Relaxed surfaces of Ba6In7O16 (I-43d)

Miller indices refer to the conventional cell with roughly a = 13.8 Å. A slab's termination, or an adsorbate's site, needn't be the most stable one. Unless it was free, the lattice is the bulk crystal's, which may come from another functional.

A (100) slab (24 Ba, 28 In and 64 O atoms), relaxed in r2SCAN with the first 47 atoms held:
116
Lattice="13.8258 0 0 0 13.8258 0 0 0 29.445" pbc="T T F"
O 5.963 0.95 12.135
O 7.863 5.963 12.135
O 11.702 0.394 12.274
O 2.124 6.519 12.274
O 6.102 9.037 12.691
O 7.724 11.702 12.691
In 0.211 7.124 12.874
In 13.615 13.615 12.874
Ba 3.456 1.547 13.085
In 10.369 1.728 13.085
In 3.456 5.185 13.085
Ba 10.369 5.366 13.085
Ba 3.456 8.822 13.085
Ba 10.369 11.917 13.085
In 6.702 7.124 13.295
In 7.124 13.615 13.295
O 0.811 9.037 13.479
O 13.015 11.702 13.479
O 9.037 0.394 13.896
O 4.789 6.519 13.896
O 0.95 0.95 14.034
O 12.876 5.963 14.034
O 11.18 3.062 14.417
O 2.645 3.851 14.417
Ba 0 3.456 14.632
In 0 10.369 14.813
Ba 6.913 10.369 14.994
O 7.307 7.724 15.208
O 6.519 13.015 15.208
O 4.406 9.42 15.591
O 9.42 11.319 15.591
O 3.851 1.333 15.73
O 9.975 5.58 15.73
O 12.493 9.558 16.147
O 1.333 11.18 16.147
In 3.246 3.246 16.33
In 10.58 3.667 16.33
Ba 1.547 0 16.541
In 5.185 0 16.541
Ba 8.822 0 16.541
Ba 5.004 6.913 16.541
In 8.641 6.913 16.541
Ba 12.278 6.913 16.541
In 10.58 10.159 16.752
In 3.246 10.58 16.752
O 1.333 2.645 16.935
O 12.493 4.267 16.935
In 6.913 3.456 7.691
Ba 0 3.456 8.136
O 0.292 0.956 8.524
O 13.534 5.957 8.524
O 10.673 8.184 8.945
O 3.153 12.555 8.945
O 11.581 2.553 9.114
O 2.245 4.36 9.114
O 5.591 2.727 9.24
O 8.234 4.186 9.24
In 10.163 10.066 9.548
In 3.663 10.673 9.548
In 1.722 0.052 9.581
Ba 12.034 0.116 9.61
Ba 1.791 6.797 9.61
In 12.104 6.861 9.581
Ba 5.316 0.065 9.728
Ba 8.51 6.848 9.728
In 3.683 3.231 9.87
In 10.142 3.682 9.87
O 8.379 9.383 10.338
O 5.446 11.355 10.338
O 3.125 1.3 10.49
O 10.701 5.613 10.49
O 2.477 9.432 10.607
O 11.349 11.307 10.607
O 13.337 7.744 11.029
O 0.489 12.995 11.029
Ba 0 10.369 11.153
In 6.913 10.369 11.326
Ba 6.913 3.456 11.475
O 9.53 3.078 11.812
O 4.296 3.835 11.812
O 10.002 8.242 17.333
O 3.824 12.496 17.333
O 9.478 2.495 17.51
O 4.348 4.418 17.51
O 6.524 0.82 17.815
O 7.302 6.093 17.815
In 0 3.456 18.289
Ba 6.913 3.456 18.416
Ba 0 10.369 18.443
O 2.597 9.895 18.611
O 11.229 10.844 18.611
O 4.724 7.334 19.08
O 12.881 7.862 19.063
O 0.945 12.876 19.063
O 9.102 13.405 19.08
O 12.882 2.043 19.407
O 0.944 4.87 19.407
In 13.307 0.12 19.836
In 7.163 0.191 19.752
In 6.662 6.722 19.752
In 0.519 6.793 19.836
Ba 10.186 1.876 19.967
Ba 3.64 5.037 19.967
Ba 10.203 8.563 20.003
Ba 3.623 12.175 20.003
In 3.544 8.695 20.052
In 10.282 12.043 20.052
O 7.776 2 20.355
O 6.049 4.913 20.355
O 7.777 8.222 20.425
O 6.049 12.517 20.425
O 2.211 7.271 20.769
O 11.615 13.468 20.769
O 4.369 10.119 21.176
O 9.457 10.62 21.176
Ba 6.913 10.369 21.508

A (310) slab (36 Ba, 42 In and 96 O atoms), relaxed in r2SCAN with the first 62 atoms held:
174
Lattice="13.8258 0 0 -6.9129 21.8606 0 0 0 28.8159" pbc="T T F"
O 11.319 3.171 12.128
Ba 6.913 6.183 12.131
O 5.58 3.742 12.172
O -0.394 20.102 12.272
O 9.558 6.262 12.573
Ba -5.366 18.581 12.62
In -1.728 18.581 12.62
Ba 1.909 18.581 12.62
O 2.645 9.04 12.668
O -0.394 17.061 12.968
Ba 0 9.119 13.109
O -1.333 11.561 13.068
O 4.406 12.132 13.112
Ba 3.456 14.699 13.338
O -2.645 8.791 13.415
In -3.246 10.797 13.446
O 0.811 14.257 13.417
In 0.211 21.727 13.446
In 13.615 0.267 13.58
O 0.394 2.271 13.615
O 6.102 15.005 13.666
O 3.062 4.47 13.798
In 3.246 10.664 13.846
O 2.124 20.967 13.831
O -3.062 18.929 14.141
Ba 6.913 12.398 14.202
O 11.702 0.645 14.343
In 10.369 7.105 14.26
In 0 12.57 14.26
O -5.963 20.659 14.314
Ba 3.456 7.047 14.431
O 1.333 11.048 14.607
O 5.963 5.958 14.698
O 2.507 16.888 14.698
In 1.728 3.279 14.806
Ba 5.366 3.279 14.806
Ba 11.917 3.279 14.806
O 5.963 0.601 14.914
O 9.42 11.531 14.914
O 8.246 17.371 15.005
Ba -3.456 21.371 15.181
O 11.702 5.913 15.269
O 0.95 7.759 15.298
In 6.913 15.849 15.353
Ba 0 16.021 15.41
In 3.456 21.314 15.353
O 3.851 9.489 15.471
O 3.062 2.088 15.814
O 9.037 7.452 15.782
In -3.667 17.755 15.766
O -0.811 13.414 15.946
O 0.394 4.287 15.997
In -0.211 6.292 16.032
In 7.124 6.691 16.166
O 7.724 14.162 16.195
In 3.667 17.622 16.166
O 4.267 19.628 16.197
Ba -3.456 13.72 16.274
O -2.507 16.287 16.5
O 5.58 16.858 16.544
Ba 6.913 19.3 16.503
O 6.519 11.358 16.644
O -0.43 7.006 7.732
In 11.954 5.346 7.977
O -4.274 17.687 8.345
Ba 1.632 5.323 8.44
Ba 8.518 5.565 8.495
Ba 7.097 17.698 8.819
O 5.627 19.988 8.894
Ba 3.487 1.365 9.048
O 4.181 17.255 9
O -0.417 4.494 9.209
O 1.047 1.006 9.338
In -0.051 8.192 9.251
O 7.212 11.112 9.301
O 2.919 13.639 9.335
O -2.521 20.893 9.291
O 6.038 1.731 9.371
In 3.87 19.181 9.444
In -3.675 19.26 9.459
O -3.713 13.218 9.62
O 10.598 5.927 9.732
In 6.672 9.252 9.672
O 1.834 7.538 9.767
In 3.312 15.531 9.787
O 7.732 7.577 9.854
Ba -3.428 15.764 9.904
Ba -0.096 21.188 9.858
In 6.965 21.221 9.894
O 4.724 9.454 10.102
O 2.632 3.725 10.273
O -5.599 19.649 10.277
In 8.636 12.141 10.411
Ba -1.591 12.215 10.437
Ba 4.716 12.293 10.383
O -1.004 9.341 10.54
O 2.518 20.195 10.475
O 8.25 4.246 10.617
O -1.21 14.648 10.687
In 6.859 2.704 10.921
Ba 0.042 2.776 10.918
In 3.365 8.187 10.941
Ba 10.364 8.333 10.855
O 7.945 16.5 10.972
O 4.831 14.904 11.086
O -3.069 18.159 11.169
O 2.078 16.275 11.331
In 10.244 4.674 11.352
O 9.765 10.763 11.525
O 12.929 0.062 11.624
O 7.273 13.058 11.637
In 6.756 15.063 11.696
In 3.679 4.515 11.79
O 4.284 6.522 11.763
In 0.237 15.446 11.77
Ba 10.389 0.624 11.895
O 7.746 1.094 11.885
O -4.274 19.36 16.934
O 9.592 0.281 17.034
Ba 1.585 9.863 17.05
Ba 8.842 9.906 17.043
In 5.158 9.862 17.051
O 6.534 8.349 17.269
O 5.65 2.805 17.425
O 11.406 3.343 17.409
Ba 6.964 0.524 17.461
O 7.736 5.425 17.659
Ba 10.334 5.795 17.683
O 4.265 0.051 17.809
In 3.717 2.073 17.826
In 7.105 12.998 17.838
O -0.885 6.474 17.996
In -0.315 13.359 17.978
O 0.263 15.385 17.967
O 2.889 17.609 18.088
In 10.356 1.839 18.23
O 8.997 12.307 18.199
O 3.796 10.4 18.448
Ba 0.136 3.689 18.651
In 6.963 3.803 18.723
O 1.021 12.046 18.698
O -2.213 13.752 18.674
In -3.783 20.414 18.652
O 8.447 2.365 18.776
Ba 3.21 20.126 18.773
O 2.594 3.245 18.939
O 5.669 13.932 18.862
O 9.368 7.97 19.019
O -2.262 10.639 19.044
O -5.511 21.466 19.016
Ba -2.089 16.249 19.069
O 5.778 19.303 19.069
In 1.608 16.354 19.19
Ba 5.181 16.387 19.182
O 0.721 20.605 19.209
O 11.716 0.565 19.288
O 1.268 8.818 19.381
In 6.389 21.184 19.419
Ba 3.503 12.774 19.553
In 0.143 7.127 19.729
Ba 6.736 7.191 19.701
In 10.981 8.824 19.746
O -2.59 19.059 19.654
In -0.594 19.305 19.787
O 4.263 7.451 19.911
In -3.437 12.353 19.854
O 3.078 15.263 19.996
O 0.04 17.409 20.069
O 6.041 4.819 20.172
O 0.916 5.384 20.294
In 3.291 9.213 20.307
Ba 3.477 5.116 20.478
Ba -0.074 10.61 20.563
O -1.268 8.237 20.828

A (211) slab (24 Ba, 28 In and 64 O atoms), relaxed in r2SCAN with the first 42 atoms held:
116
Lattice="11.9735 0 0 0 19.5527 0 0 0 26.6751" pbc="T T F"
In 6.108 0 11.236
In 0.122 9.776 11.236
O 7.909 10.999 11.214
O 1.922 18.33 11.214
In 2.993 12.22 11.58
In 8.98 17.109 11.58
In 6.108 10.074 11.752
O 5.001 11.851 11.794
O 10.988 17.478 11.794
In 0.122 19.255 11.752
Ba 10.871 3.538 12.359
Ba 4.885 6.238 12.359
O 6.516 4.036 12.838
O 0.529 5.74 12.838
O 5.438 0 13.131
O 11.425 9.776 13.131
O 2.526 12.589 13.544
O 8.513 16.74 13.544
Ba 9.085 11.126 13.623
O 7.434 13.321 13.627
O 1.447 16.008 13.627
Ba 3.098 18.203 13.623
O 6.517 10.071 13.806
O 0.53 19.258 13.806
Ba 4.885 2.444 14.254
Ba 10.871 7.332 14.254
O 0.529 3.108 14.446
In 1.631 4.888 14.402
O 3.64 4.888 14.402
In 7.617 4.888 14.402
O 9.627 4.888 14.402
O 6.516 6.669 14.446
Ba 5.093 12.22 14.55
Ba 11.08 17.109 14.55
In 2.117 14.366 14.574
In 8.104 14.963 14.574
Ba 1.102 10.87 15.034
Ba 7.089 18.459 15.034
In 0.998 1.222 15.108
In 6.985 8.554 15.108
O 3.006 0.852 15.32
O 8.992 8.924 15.32
O 10.418 2.733 7.995
O 4.431 7.043 7.995
Ba 4.69 1.561 8.188
Ba 10.676 8.215 8.188
O 2.533 0.494 8.388
O 8.519 9.282 8.388
O 3.275 3.516 8.51
O 9.262 6.26 8.51
Ba 0.918 2.41 8.773
Ba 6.905 7.366 8.773
In 3.622 14.65 8.751
In 9.609 14.679 8.751
In 10.012 4.467 8.938
In 4.025 5.309 8.938
Ba 0.617 12.472 8.851
O 8.487 12.908 8.919
O 2.5 16.421 8.919
Ba 6.604 16.857 8.851
In 8.918 10.995 9.385
In 2.931 18.334 9.385
Ba 9.202 1.151 9.514
Ba 3.216 8.626 9.514
O 10.987 10.555 9.644
O 5 18.774 9.644
O 11.309 14.179 9.792
O 5.322 15.151 9.792
O 11.834 4.596 10.046
O 5.847 5.181 10.046
O 6.469 1.782 10.172
O 0.483 7.994 10.172
O 2.41 13.645 10.255
O 8.397 15.684 10.255
O 8.954 3.575 10.576
O 2.967 6.202 10.576
O 1.929 10.664 10.726
O 7.916 18.665 10.726
O 11.368 1.354 10.887
In 6.939 3.67 10.854
In 0.952 6.106 10.854
O 5.381 8.422 10.887
Ba 6.924 13.569 10.963
Ba 0.937 15.76 10.963
O 3.947 14.479 15.542
O 9.934 14.85 15.542
O 6.216 1.018 15.841
O 0.229 8.759 15.841
O 6.573 4.065 16.054
O 0.586 5.711 16.054
O 1.002 13.451 16.102
O 6.989 15.878 16.102
O 10.594 11.413 16.153
O 4.607 17.916 16.153
Ba 10.763 3.883 16.507
Ba 4.776 5.893 16.507
O 3.463 11.128 16.561
O 9.449 18.201 16.561
O 11.623 1.376 16.665
O 5.636 8.4 16.665
In 10.968 13.415 16.701
In 4.981 15.914 16.701
In 4.423 0.318 16.824
In 10.41 9.458 16.824
In 9.872 0.493 17.164
In 3.885 9.283 17.164
In 6.765 2.381 17.295
In 0.778 7.396 17.295
O 8.804 2.18 17.56
O 2.818 7.596 17.56
Ba 2.91 13.396 17.947
Ba 8.897 15.933 17.947
O 4.97 1.776 18.164
O 10.956 8 18.164
O 10.509 14.297 18.42
O 4.522 15.032 18.42

A (110) slab (24 Ba, 28 In and 64 O atoms), relaxed in r2SCAN with the first 63 atoms held:
116
Lattice="11.9735 0 0 -3.9912 11.2887 0 0 0 35.058" pbc="T T F"
O 8.513 1.454 12.493
O -0.985 8.681 12.788
Ba 3.098 0.148 13.157
Ba 6.88 5.497 13.157
In -2.993 8.467 13.157
O -3.461 10.431 13.526
O 2.524 5.688 13.821
Ba 0.893 3.602 14.251
O 1.447 10.513 14.258
O 10.988 1.69 14.378
In 8.98 2.117 14.379
Ba 0.893 7.835 14.507
O 8.511 4.081 14.749
O 8.511 7.164 14.673
In 0.122 0.172 15.303
O 1.922 1.242 15.306
O -0.351 5.644 15.601
In 3.626 5.644 15.601
O 5.636 5.644 15.601
In 9.613 5.644 15.601
In 6.108 0.172 15.899
O 7.909 1.242 15.896
O 2.524 4.081 16.453
O 2.524 7.164 16.529
Ba 6.88 7.835 16.695
O 5.001 1.69 16.824
In 2.993 2.117 16.823
O 7.434 10.513 16.944
Ba 6.88 3.602 16.951
O 8.511 5.688 17.382
O 2.526 10.431 17.676
Ba 9.085 0.148 18.045
Ba 0.893 5.497 18.045
In 2.993 8.467 18.045
O 5.001 8.681 18.414
O 2.526 1.454 18.709
O 7.434 2.047 19.146
Ba -2.889 10.509 19.139
In 8.98 6.35 19.267
O 7.909 8.101 19.266
Ba 5.093 0.632 19.395
O -0.985 6.562 19.637
O 1.922 7.59 19.561
In 6.108 8.639 20.191
O 6.517 10.693 20.195
In 2.117 2.478 20.489
O 1.447 4.373 20.489
In 0.122 8.122 20.489
O -0.548 10.017 20.489
In 8.104 2.994 20.787
O 8.513 5.048 20.784
O 1.01 0.918 21.342
O 3.917 1.946 21.418
Ba 3.098 6.276 21.584
In 10.976 0.706 21.711
O 9.904 2.456 21.712
Ba -0.893 4.865 21.839
O 5.438 7.691 21.832
O 0.53 7.098 22.27
O 6.997 3.036 22.565
In 4.989 2.822 22.933
Ba 7.089 5.792 22.933
Ba -1.102 11.141 22.933
In 10.901 2.672 8.128
O -1.571 4.667 8.195
Ba 0.685 5.591 8.504
Ba 4.796 11.028 8.569
O 0.832 3.033 8.95
O 6.418 6.96 8.952
In 4.857 0.589 9.262
Ba 5.207 4.748 9.546
Ba 8.921 6.235 9.463
O 9.801 1.744 9.734
O -0.646 7.244 9.774
O 6.975 0.819 9.888
O 4.182 2.388 10.192
In 2.209 2.889 10.441
O 2.563 5.023 10.361
In 6.086 8.014 10.641
In 8.053 2.411 10.677
O 5.421 9.937 10.716
O 7.441 4.319 10.812
In 0.097 8.624 10.986
O 0.53 10.622 11.018
O 4.977 6.535 11.686
O 7.855 7.586 11.707
Ba 11.131 0.692 11.758
In 2.952 6.317 11.892
O 1.901 8.066 11.986
Ba 3.009 10.509 12.035
O 1.427 2.083 12.161
O 4.617 4.833 23.155
O 6.416 11.178 23.479
O 9.434 4.989 24.029
O 3.013 7.267 24.097
In 1.047 7.814 24.164
Ba 4.641 9.406 24.171
O 4.27 1.581 24.357
Ba 9.068 2.195 24.432
O 0.657 9.778 24.494
O 7.419 0.278 24.916
In 4.069 5.697 25.027
O -2.42 10.679 25.11
O 5.894 6.768 25.168
In 7.624 11.285 25.235
In 5.498 0.239 25.467
In -1.843 6.095 25.501
O -0.487 1.972 25.551
O -0.128 7.074 25.679
O 6.495 9.73 26.107
O 3.235 4.392 26.203
Ba 2.433 2.154 26.267
In 7.151 7.868 26.288
O 8.999 7.264 26.742
Ba -0.988 9.436 26.718
O 4.195 0.274 27.005

A (100) slab (24 Ba, 28 In and 64 O atoms), relaxed in RPBE with the first 87 atoms held:
116
Lattice="14.1073 0 0 0 14.1073 0 0 0 29.7394" pbc="T T F"
In 0 3.527 6.438
Ba 0 10.58 6.856
O 2.523 10.283 7.269
O 11.585 10.878 7.269
O 4.773 7.354 7.699
O 9.334 13.807 7.699
O 13.208 8.282 7.817
O 0.9 12.879 7.817
O 13.343 2.177 8.034
O 0.764 4.876 8.034
In 7.45 0.212 8.398
In 6.658 6.841 8.398
In 3.454 8.845 8.358
Ba 10.756 8.768 8.383
In 10.653 12.316 8.358
Ba 3.351 12.392 8.383
Ba 10.677 1.879 8.544
Ba 3.43 5.175 8.544
In 13.871 0.22 8.63
In 0.236 6.834 8.63
O 8.081 2.092 9.085
O 6.026 4.962 9.085
O 2.201 7.411 9.315
O 11.906 13.75 9.315
O 7.964 8.022 9.416
O 6.143 13.139 9.416
O 4.372 10.184 9.761
O 9.735 10.977 9.761
Ba 7.054 10.58 10.009
In 7.054 3.527 10.177
Ba 0 3.527 10.345
O 0.397 0.845 10.593
O 13.711 6.208 10.593
O 11.537 2.57 10.984
O 2.57 4.484 10.984
O 10.977 8.401 11.095
O 3.13 12.76 11.095
O 5.706 2.682 11.544
O 8.401 4.372 11.544
In 10.358 10.358 11.718
In 3.749 10.803 11.718
In 1.763 0 11.94
Ba 5.458 0 11.94
Ba 12.176 0 11.94
Ba 1.931 7.054 11.94
Ba 8.649 7.054 11.94
In 12.344 7.054 11.94
In 3.749 3.304 12.163
In 10.358 3.749 12.163
O 8.401 9.735 12.337
O 5.706 11.426 12.337
O 3.13 1.347 12.785
O 10.977 5.706 12.785
O 2.57 9.624 12.897
O 11.537 11.537 12.897
O 13.711 7.899 13.287
O 0.397 13.262 13.287
Ba 0 10.58 13.536
In 7.054 10.58 13.704
Ba 7.054 3.527 13.872
O 9.735 3.13 14.12
O 4.372 3.923 14.12
O 6.097 0.957 14.51
O 8.01 6.097 14.51
O 11.928 0.397 14.622
O 2.18 6.657 14.622
O 6.208 9.233 15.07
O 7.899 11.928 15.07
In 0.222 7.276 15.245
In 13.885 13.885 15.245
Ba 3.527 1.596 15.467
In 10.58 1.763 15.467
In 3.527 5.29 15.467
Ba 10.58 5.458 15.467
Ba 3.527 8.985 15.467
Ba 10.58 12.176 15.467
In 6.831 7.276 15.689
In 7.276 13.885 15.689
O 0.845 9.233 15.864
O 13.262 11.928 15.864
O 9.233 0.397 16.312
O 4.874 6.657 16.312
O 0.957 0.957 16.424
O 13.151 6.097 16.424
O 11.426 3.13 16.814
O 2.682 3.923 16.814
Ba 0 3.527 17.063
In 0 10.58 17.262
Ba 7.054 10.58 17.412
O 7.524 7.943 17.582
O 6.584 13.218 17.582
O 3.943 1.31 18.041
O 10.164 5.743 18.041
O 4.461 9.682 18.013
O 9.646 11.479 18.013
O 12.694 9.568 18.385
O 1.413 11.593 18.385
In 3.287 3.283 18.788
In 10.82 3.77 18.788
In 10.739 10.018 18.843
In 3.368 11.142 18.843
Ba 1.593 0.24 18.935
Ba 12.514 6.813 18.935
In 5.33 0.096 19.018
Ba 8.884 0.225 19.016
Ba 5.223 6.828 19.016
In 8.777 6.958 19.018
O 1.416 2.65 19.251
O 12.691 4.404 19.251
O 9.301 2.652 19.518
O 4.806 4.402 19.518
O 10.236 8.291 19.783
O 3.871 12.87 19.783
O 6.785 0.967 20.136
O 7.322 6.086 20.136
Ba 7.054 3.527 20.514

A (100) slab (24 Ba, 28 In and 64 O atoms), relaxed in RPBE with the first 87 atoms held:
116
Lattice="14.1073 0 0 0 14.1073 0 0 0 29.7394" pbc="T T F"
Ba 7.054 3.527 6.729
O 6.784 0.966 7.105
O 7.323 6.087 7.105
O 10.238 8.296 7.46
O 3.87 12.865 7.46
O 9.3 2.653 7.723
O 4.807 4.401 7.723
O 1.415 2.649 7.991
O 12.693 4.404 7.991
In 5.329 0.094 8.222
Ba 8.883 0.225 8.223
Ba 5.224 6.829 8.223
In 8.779 6.96 8.222
Ba 1.592 0.24 8.308
Ba 12.515 6.814 8.308
In 3.286 3.283 8.45
In 10.821 3.77 8.45
In 10.742 10.016 8.41
In 3.365 11.145 8.41
O 12.695 9.567 8.877
O 1.412 11.594 8.877
O 3.939 1.308 9.198
O 10.168 5.746 9.198
O 4.459 9.682 9.235
O 9.649 11.479 9.235
O 7.525 7.944 9.659
O 6.582 13.217 9.659
Ba 7.054 10.58 9.841
In 0 10.58 10.009
Ba 0 3.527 10.177
O 11.426 3.13 10.425
O 2.682 3.923 10.425
O 0.957 0.957 10.816
O 13.151 6.097 10.816
O 9.233 0.397 10.927
O 4.874 6.657 10.927
O 0.845 9.233 11.376
O 13.262 11.928 11.376
In 6.831 7.276 11.55
In 7.276 13.885 11.55
Ba 3.527 1.596 11.772
In 10.58 1.763 11.772
In 3.527 5.29 11.772
Ba 10.58 5.458 11.772
Ba 3.527 8.985 11.772
Ba 10.58 12.176 11.772
In 0.222 7.276 11.995
In 13.885 13.885 11.995
O 6.208 9.233 12.169
O 7.899 11.928 12.169
O 11.928 0.397 12.618
O 2.18 6.657 12.618
O 6.097 0.957 12.729
O 8.01 6.097 12.729
O 9.735 3.13 13.12
O 4.372 3.923 13.12
Ba 7.054 3.527 13.368
In 7.054 10.58 13.536
Ba 0 10.58 13.704
O 13.711 7.899 13.952
O 0.397 13.262 13.952
O 2.57 9.624 14.342
O 11.537 11.537 14.342
O 3.13 1.347 14.454
O 10.977 5.706 14.454
O 8.401 9.735 14.903
O 5.706 11.426 14.903
In 3.749 3.304 15.077
In 10.358 3.749 15.077
In 1.763 0 15.299
Ba 5.458 0 15.299
Ba 12.176 0 15.299
Ba 1.931 7.054 15.299
Ba 8.649 7.054 15.299
In 12.344 7.054 15.299
In 10.358 10.358 15.521
In 3.749 10.803 15.521
O 5.706 2.682 15.696
O 8.401 4.372 15.696
O 10.977 8.401 16.144
O 3.13 12.76 16.144
O 11.537 2.57 16.256
O 2.57 4.484 16.256
O 0.397 0.845 16.646
O 13.711 6.208 16.646
Ba 0 3.527 16.895
In 7.054 3.527 17.063
Ba 7.054 10.58 17.26
O 4.393 10.092 17.405
O 9.714 11.069 17.405
O 2.199 7.392 17.925
O 7.993 8.033 17.852
O 6.114 13.128 17.852
O 11.909 13.769 17.925
O 8.071 2.08 18.148
O 6.036 4.973 18.148
In 13.872 0.228 18.613
In 0.236 6.825 18.613
Ba 10.667 1.885 18.695
Ba 3.44 5.169 18.695
Ba 10.757 8.767 18.842
Ba 3.35 12.394 18.842
In 7.432 0.209 18.855
In 6.675 6.844 18.855
In 3.462 8.827 18.858
In 10.645 12.334 18.858
O 13.338 2.183 19.208
O 0.769 4.871 19.208
O 13.199 8.27 19.425
O 0.908 12.891 19.425
O 4.781 7.35 19.543
O 9.326 13.811 19.543
O 2.522 10.282 19.92
O 11.586 10.879 19.92
Ba 0 10.58 20.353
In 0 3.527 20.803

A (100) slab with C added as an adsorbate (24 Ba, 1 C, 28 In and 64 O atoms), relaxed in RPBE with the first 87 atoms held:
117
Lattice="14.1073 0 0 0 14.1073 0 0 0 29.7394" pbc="T T F"
In 0 3.527 6.438
Ba 0 10.58 6.856
O 2.523 10.283 7.269
O 11.585 10.878 7.269
O 4.773 7.354 7.699
O 9.334 13.807 7.699
O 13.208 8.282 7.817
O 0.9 12.879 7.817
O 13.343 2.177 8.034
O 0.764 4.876 8.034
In 7.45 0.212 8.398
In 6.658 6.841 8.398
In 3.454 8.845 8.358
Ba 10.756 8.768 8.383
In 10.653 12.316 8.358
Ba 3.351 12.392 8.383
Ba 10.677 1.879 8.544
Ba 3.43 5.175 8.544
In 13.871 0.22 8.63
In 0.236 6.834 8.63
O 8.081 2.092 9.085
O 6.026 4.962 9.085
O 2.201 7.411 9.315
O 11.906 13.75 9.315
O 7.964 8.022 9.416
O 6.143 13.139 9.416
O 4.372 10.184 9.761
O 9.735 10.977 9.761
Ba 7.054 10.58 10.009
In 7.054 3.527 10.177
Ba 0 3.527 10.345
O 0.397 0.845 10.593
O 13.711 6.208 10.593
O 11.537 2.57 10.984
O 2.57 4.484 10.984
O 10.977 8.401 11.095
O 3.13 12.76 11.095
O 5.706 2.682 11.544
O 8.401 4.372 11.544
In 10.358 10.358 11.718
In 3.749 10.803 11.718
In 1.763 0 11.94
Ba 5.458 0 11.94
Ba 12.176 0 11.94
Ba 1.931 7.054 11.94
Ba 8.649 7.054 11.94
In 12.344 7.054 11.94
In 3.749 3.304 12.163
In 10.358 3.749 12.163
O 8.401 9.735 12.337
O 5.706 11.426 12.337
O 3.13 1.347 12.785
O 10.977 5.706 12.785
O 2.57 9.624 12.897
O 11.537 11.537 12.897
O 13.711 7.899 13.287
O 0.397 13.262 13.287
Ba 0 10.58 13.536
In 7.054 10.58 13.704
Ba 7.054 3.527 13.872
O 9.735 3.13 14.12
O 4.372 3.923 14.12
O 6.097 0.957 14.51
O 8.01 6.097 14.51
O 11.928 0.397 14.622
O 2.18 6.657 14.622
O 6.208 9.233 15.07
O 7.899 11.928 15.07
In 0.222 7.276 15.245
In 13.885 13.885 15.245
Ba 3.527 1.596 15.467
In 10.58 1.763 15.467
In 3.527 5.29 15.467
Ba 10.58 5.458 15.467
Ba 3.527 8.985 15.467
Ba 10.58 12.176 15.467
In 6.831 7.276 15.689
In 7.276 13.885 15.689
O 0.845 9.233 15.864
O 13.262 11.928 15.864
O 9.233 0.397 16.312
O 4.874 6.657 16.312
O 0.957 0.957 16.424
O 13.151 6.097 16.424
O 11.426 3.13 16.814
O 2.682 3.923 16.814
Ba 0 3.527 17.063
C 0.351 8.964 17.078
Ba 7.035 10.627 17.413
O 7.502 7.966 17.572
O 6.529 13.258 17.557
In 13.777 11.032 17.811
O 4.366 9.762 17.936
O 10.218 5.833 18.008
O 9.417 11.529 18.003
O 3.951 1.385 18.075
O 1.517 11.935 18.258
In 3.333 3.372 18.796
In 10.858 3.871 18.779
Ba 12.67 6.913 18.834
In 3.383 11.297 18.769
In 5.363 0.179 19.029
Ba 8.944 0.265 19.006
Ba 1.604 0.362 19.04
Ba 5.308 6.905 19.035
In 8.89 7.116 18.972
In 10.744 10.459 19.088
O 12.725 4.541 19.212
O 1.445 2.8 19.271
O 12.44 11.558 19.361
O 9.366 2.727 19.51
O 4.886 4.485 19.481
O 10.466 8.481 19.5
O 3.975 12.915 19.846
O 6.846 1.068 20.097
O 7.465 6.234 20.138
Ba 7.149 3.62 20.478
